Relaxed point defects in WReAl2B2 (Amm2)

Each is one defect in a periodic cell, named by the atoms that it adds and removes. Nearby atoms may have rearranged, and its site needn't be the most stable one. Unless it was free, the lattice is the bulk crystal's, which may come from another functional.

One interstitial H atom (Al18B18HRe9W9), relaxed in r2SCAN with the lattice free:
55
Lattice="-0.006 4.7366 -6.9274 0.012 0 13.8549 9.3709 0 0.008" pbc="T T T"
B -0.004 4.709 -6.492
B 3.117 4.724 -6.483
B 6.241 4.72 -6.475
Al 3.15 4.695 -4.197
Al 6.24 4.721 -4.178
Al 9.355 4.711 -4.184
Al 1.561 3.147 -2.784
Al 4.697 3.147 -2.77
Al 7.805 3.147 -2.779
W -0.002 1.565 -1.268
W 3.132 1.576 -1.26
W 6.25 1.568 -1.269
W -0.002 4.729 -1.268
W 3.132 4.718 -1.26
W 6.25 4.726 -1.269
B 1.564 3.147 -0.476
B 4.687 3.147 -0.481
B 7.808 3.147 -0.488
B 9.368 3.147 0.448
B 3.12 3.147 0.473
B 6.248 3.147 0.452
Re 7.8 1.547 1.274
Re 1.554 1.564 1.302
Re 4.689 1.569 1.292
Re 1.554 4.73 1.302
Re 4.689 4.726 1.292
Al 6.244 3.147 2.738
Al 9.311 3.147 2.699
Al 3.123 3.147 2.763
Al 1.613 1.462 4.125
Al 4.694 1.562 4.14
Al 7.787 1.567 4.138
Al 4.694 4.732 4.14
Al 7.787 4.727 4.138
H 0.937 3.147 4.17
W 3.171 3.147 5.648
W 9.355 3.147 5.594
W 6.24 3.147 5.671
B 1.568 1.581 6.427
B 4.694 1.565 6.443
B 7.815 1.585 6.432
B 1.568 4.713 6.427
B 4.694 4.729 6.443
B 7.815 4.709 6.432
B 0.008 1.585 7.363
B 3.129 1.57 7.372
B 6.253 1.575 7.38
Re 7.806 0.01 8.201
Re 1.574 3.147 8.204
Re 4.704 3.147 8.214
Re 7.807 3.147 8.223
Al 3.162 1.599 9.658
Al 6.252 1.573 9.677
Al 9.367 1.583 9.671
Al 1.619 0.095 11.052
